Relaxed structures from a DFT study of interstitial H in amorphous InGaZnO4

They can include metastable forms and reference structures, such as a clean host or a free molecule. Learned potentials proposed many of the starting structures, and made any amorphous part.

A periodic cell (Ga24HIn24O96Zn24, charge -1), relaxed in r2SCAN:
169
Lattice="12.9342 0 0 0 12.9342 0 0 0 12.9342" pbc="T T T"
O 8.358 10.704 0.01
O 1.099 1.425 0.06
H 12.862 7.536 0.064
O 0.461 11.394 0.1
O 12.048 3.273 0.246
O 1.949 4.474 0.192
In 7.748 8.727 0.288
O 11.686 8.746 0.329
In 10.143 11.854 0.348
O 5.286 11.227 0.482
In 10.185 4.058 0.704
O 8.188 5.246 0.788
Zn 3.806 3.819 0.893
O 8.765 2.537 0.987
Zn 7.069 3.643 1.115
O 10.705 6.083 1.135
O 2.614 9.546 1.056
Zn 7.02 11.397 1.332
O 10.974 0.383 1.499
Ga 1.569 10.983 1.547
Zn 2.169 1.331 1.649
O 4.502 7.505 1.62
Zn 12.155 1.947 1.652
In 4.565 9.717 1.798
O 2.746 12.412 1.8
In 2.234 7.514 1.944
O 9.059 8.172 1.911
Ga 10.762 8.944 1.898
Zn 12.532 6.344 2.014
O 6.652 9.502 2.006
Ga 8.909 6.319 2.142
O 7.9 12.777 2.186
O 5.611 3.976 2.34
O 10.421 10.703 2.292
O 3.051 2.838 2.529
In 9.365 1.332 2.711
O 10.723 3.009 2.713
O 0.447 0.981 2.805
Zn 11.96 12.264 2.92
In 5.252 5.967 2.981
O 0.42 10.892 2.975
O 5.218 0.561 3.11
O 11.797 7.974 3.103
O 0.014 4.919 3.233
O 7.244 6.573 3.218
Zn 4.906 2.476 3.332
O 3.138 5.877 3.301
Ga 3.732 12.439 3.339
Zn 7.409 8.597 3.544
In 1.911 4.21 3.64
O 2.377 8.705 3.73
O 4.224 10.699 3.686
O 9.681 5.762 3.755
Ga 6.89 12.932 3.804
O 7.804 1.555 4.199
O 10.42 12.924 4.155
In 11.272 4.238 4.303
In 0.381 9.211 4.264
In 9.658 10.926 4.403
Ga 0.983 1.077 4.531
O 7.488 11.264 4.466
O 2.767 0.397 4.689
O 9.009 8.865 4.729
In 10.626 7.495 4.835
Zn 7.885 5.569 4.886
O 1.033 2.84 4.978
Zn 2.431 6.783 5.009
Ga 3.343 9.638 5.082
O 5.475 5.958 5.196
O 0.576 7.296 5.245
O 6.229 8.844 5.183
O 11.542 9.86 5.161
O 5.094 2.781 5.32
O 12.837 0.139 5.67
O 2.814 4.785 5.766
Ga 6.247 10.803 5.804
O 5.967 12.877 5.774
O 11.003 2.812 5.857
O 8.055 3.94 5.93
O 11.044 5.658 5.939
Ga 4.635 4.504 5.969
O 3.546 7.994 6.01
O 1.675 10.131 5.998
In 7.122 2.033 6.1
In 10.792 0.653 6.176
In 4.16 0.912 6.232
Ga 5.296 7.589 6.188
O 4.456 10.571 6.329
Zn 7.968 8.533 6.404
O 8.008 6.62 6.528
O 10.011 11.506 6.514
Zn 1.031 11.927 6.606
Ga 9.607 3.514 6.847
In 1.531 3.426 6.892
In 12.685 6.532 6.943
O 10.895 8.043 6.989
Ga 11.169 9.955 7.009
O 8.979 1.695 7.143
O 7.284 10.135 7.294
O 2.782 12.551 7.443
O 3.333 2.421 7.57
Zn 9.74 6.526 7.645
O 5.427 4.604 7.66
Ga 1.282 9.422 7.716
O 0.443 4.835 7.83
O 12.777 10.724 7.86
O 5.915 1.655 7.954
O 0.706 1.837 8.015
O 5.705 7.668 8.014
Ga 3.757 11.062 7.97
Zn 8.725 11.252 7.951
O 0.639 7.858 8.232
O 9.718 4.634 8.336
In 7.001 6.012 8.432
O 11.017 0.502 8.515
Ga 4.856 3.071 8.481
Zn 2.244 0.994 8.737
O 2.686 9.84 8.816
O 10.283 10.19 8.778
O 8.535 7.407 8.933
O 5.26 11.346 8.916
Zn 6.128 0.1 9.047
Zn 9.174 1.213 9.04
O 8.038 12.581 9.148
In 6.171 9.383 9.15
Ga 12.35 1.608 9.276
In 11.641 11.618 9.558
Zn 0.429 4.424 9.694
O 11.796 3.227 9.913
Ga 10.091 3.991 10.065
Zn 0.166 7.561 10.068
O 0.084 0.108 10.234
O 4.495 3.321 10.217
In 9.588 8.663 10.154
O 8.988 2.573 10.325
O 7.08 5.192 10.315
O 7.812 9.837 10.318
O 3.021 0.755 10.418
O 1.173 5.973 10.467
O 11.277 7.477 10.55
O 1.456 3.082 10.755
O 4.909 9.519 10.904
O 0.725 9.216 10.998
In 2.799 9.244 10.989
Ga 3.152 2.45 11.105
In 7.925 11.732 11.102
O 5.954 12.688 11.181
Zn 5.847 4.184 11.343
O 11.059 10.88 11.476
O 10.088 5.024 11.598
O 2.962 11.256 11.59
Ga 4.788 11.257 11.64
In 1.54 12.758 11.72
Zn 7.953 6.062 11.795
O 9.211 0.17 11.877
O 3.119 7.345 12.003
O 9.153 7.659 12.033
Zn 8.467 1.924 12.071
Ga 1.751 6.047 12.173
Ga 10.839 6.736 12.218
Ga 12.519 9.98 12.204
Zn 5.439 1.222 12.317
O 6.647 2.676 12.347
O 6.461 7.416 12.317
Ga 0.754 3.174 12.467
O 3.822 2.095 12.797
O 4.823 5.078 12.758
O 12.918 6.567 12.834
Ga 4.79 6.901 12.758

A periodic cell (Ga24HIn24O96Zn24, charge -1), relaxed in HSE06:
169
Lattice="12.9342 0 0 0 12.9342 0 0 0 12.9342" pbc="T T T"
O 1.124 1.433 0.045
O 8.357 10.681 0.001
H 12.796 7.553 0.077
O 0.496 11.401 0.102
O 1.92 4.5 0.19
O 12.043 3.252 0.252
In 7.758 8.713 0.31
In 10.132 11.845 0.342
O 11.718 8.787 0.362
O 5.292 11.2 0.492
In 10.189 4.051 0.702
O 8.193 5.249 0.786
Zn 3.776 3.83 0.874
O 8.772 2.543 0.983
Zn 7.068 3.651 1.101
O 10.7 6.064 1.135
O 2.634 9.555 1.087
Zn 7.034 11.377 1.338
O 10.951 0.364 1.502
O 4.499 7.498 1.632
Ga 1.581 10.983 1.558
Zn 2.145 1.328 1.663
Zn 12.125 1.937 1.664
In 4.576 9.704 1.808
O 2.741 12.419 1.819
In 2.225 7.522 1.949
O 9.07 8.156 1.908
Ga 10.765 8.947 1.91
Zn 12.538 6.336 2.02
O 6.658 9.489 2.014
Ga 8.914 6.308 2.145
O 7.874 12.785 2.192
O 5.613 3.982 2.338
O 10.397 10.699 2.301
O 3.034 2.851 2.523
In 9.351 1.322 2.707
O 10.701 3 2.722
O 0.432 0.985 2.815
Zn 11.947 12.248 2.918
In 5.249 5.959 2.981
O 0.412 10.876 2.968
O 5.212 0.564 3.14
O 11.782 7.971 3.12
O 0.003 4.899 3.247
O 7.239 6.559 3.216
Zn 4.891 2.487 3.325
O 3.148 5.864 3.316
Ga 3.736 12.432 3.343
Zn 7.412 8.575 3.55
In 1.907 4.218 3.642
O 2.365 8.704 3.74
O 4.215 10.69 3.679
Ga 6.888 0.003 3.816
O 9.675 5.76 3.763
O 7.813 1.546 4.211
O 10.41 12.911 4.163
In 11.254 4.238 4.298
In 0.375 9.204 4.264
In 9.659 10.921 4.42
Ga 0.982 1.082 4.533
O 7.49 11.278 4.486
O 2.764 0.393 4.684
O 9.018 8.865 4.727
In 10.624 7.494 4.839
Zn 7.884 5.561 4.897
O 1.078 2.835 4.984
Zn 2.442 6.787 5.009
Ga 3.337 9.634 5.079
O 5.471 5.962 5.194
O 6.244 8.841 5.192
O 11.554 9.87 5.166
O 5.099 2.789 5.319
O 0.586 7.302 5.253
O 12.838 0.159 5.68
O 10.997 2.809 5.84
O 2.823 4.784 5.775
Ga 6.255 10.798 5.812
O 5.961 12.89 5.793
O 8.062 3.923 5.934
O 11.06 5.669 5.928
Ga 4.639 4.509 5.969
O 3.56 7.998 6.004
O 1.677 10.127 6.003
In 7.127 2.029 6.101
In 10.791 0.648 6.166
In 4.157 0.919 6.201
Ga 5.304 7.591 6.187
O 4.461 10.568 6.311
Zn 7.976 8.528 6.4
O 7.988 6.612 6.541
O 10.018 11.495 6.524
Zn 1.021 11.919 6.596
Ga 9.61 3.492 6.847
In 1.554 3.428 6.89
In 12.695 6.529 6.932
O 10.872 8.045 6.972
Ga 11.173 9.949 7.012
O 8.994 1.677 7.13
O 7.291 10.133 7.293
O 2.787 12.55 7.422
O 3.359 2.409 7.551
Zn 9.735 6.499 7.631
O 5.425 4.616 7.66
Ga 1.276 9.421 7.716
O 0.485 4.851 7.814
O 12.777 10.724 7.861
Ga 3.753 11.06 7.943
O 5.963 1.679 7.964
O 0.731 1.862 8.028
O 5.711 7.691 8.015
Zn 8.738 11.23 7.972
O 0.592 7.876 8.225
O 9.753 4.608 8.328
In 6.979 6.036 8.446
O 11.036 0.499 8.516
Ga 4.874 3.07 8.466
Zn 2.265 0.985 8.718
O 2.689 9.839 8.8
O 10.303 10.182 8.798
O 8.548 7.377 8.934
O 5.26 11.351 8.873
Zn 6.147 0.091 9.018
Zn 9.185 1.2 9.03
In 6.16 9.409 9.141
O 8.049 12.572 9.16
Ga 12.368 1.604 9.272
In 11.65 11.619 9.558
Zn 0.459 4.433 9.678
O 11.821 3.224 9.903
Ga 10.12 3.973 10.059
Zn 0.149 7.583 10.073
In 9.571 8.643 10.146
O 0.095 0.1 10.225
O 4.487 3.309 10.194
O 9.023 2.557 10.322
O 7.048 5.219 10.318
O 7.819 9.844 10.28
O 3.003 0.761 10.418
O 1.152 5.995 10.477
O 11.261 7.497 10.565
O 1.46 3.105 10.768
O 4.901 9.539 10.878
O 0.732 9.234 10.998
In 2.8 9.255 10.97
Ga 3.143 2.454 11.094
In 7.908 11.718 11.105
O 5.946 12.667 11.186
Zn 5.817 4.186 11.331
O 11.095 10.925 11.495
O 10.109 5 11.594
O 2.961 11.258 11.584
Ga 4.78 11.25 11.663
In 1.541 12.761 11.715
Zn 7.918 6.077 11.806
O 9.165 0.148 11.906
O 3.112 7.363 11.995
O 9.145 7.651 12.033
Zn 8.473 1.927 12.066
Ga 1.72 6.082 12.183
Ga 10.826 6.702 12.204
Ga 12.537 10 12.214
Zn 5.447 1.239 12.288
O 6.654 2.688 12.33
O 6.443 7.441 12.343
Ga 0.751 3.18 12.474
O 3.836 2.118 12.77
O 4.813 5.091 12.755
O 12.874 6.592 12.815
Ga 4.772 6.909 12.765
